Relaxed surfaces of LaBr2F (P63/mmc)

Miller indices refer to the conventional cell with roughly a = 4.2 Å, c = 14.9 Å. A slab's termination, or an adsorbate's site, needn't be the most stable one. Unless it was free, the lattice is the bulk crystal's, which may come from another functional.

A (0001) slab (4 Br, 2 F and 2 La atoms), relaxed in r2SCAN+rVV10:
8
Lattice="4.2024 0 0 -2.1012 3.6394 0 0 0 26.5545" pbc="T T F"
Br 0 2.426 7.813
La 0 0 9.78
F 2.101 1.213 9.783
Br 0 2.426 11.745
Br 2.101 1.213 14.809
La 0 0 16.774
F 0 2.426 16.771
Br 2.101 1.213 18.742

A (0001) slab (8 Br, 4 F and 4 La atoms), relaxed in r2SCAN+rVV10 with the first 8 atoms held:
16
Lattice="4.2024 0 0 -2.1012 3.6394 0 0 0 40.5246" pbc="T T F"
Br 2.101 1.213 14.805
La 0 0 16.77
F 0 2.426 16.77
Br 2.101 1.213 18.734
Br 0 2.426 21.79
La 0 0 23.755
F 2.101 1.213 23.755
Br 0 2.426 25.72
Br 0 2.426 7.813
La 0 0 9.78
F 2.101 1.213 9.783
Br 0 2.426 11.745
Br 2.101 1.213 28.78
La 0 0 30.744
F 0 2.426 30.741
Br 2.101 1.213 32.712
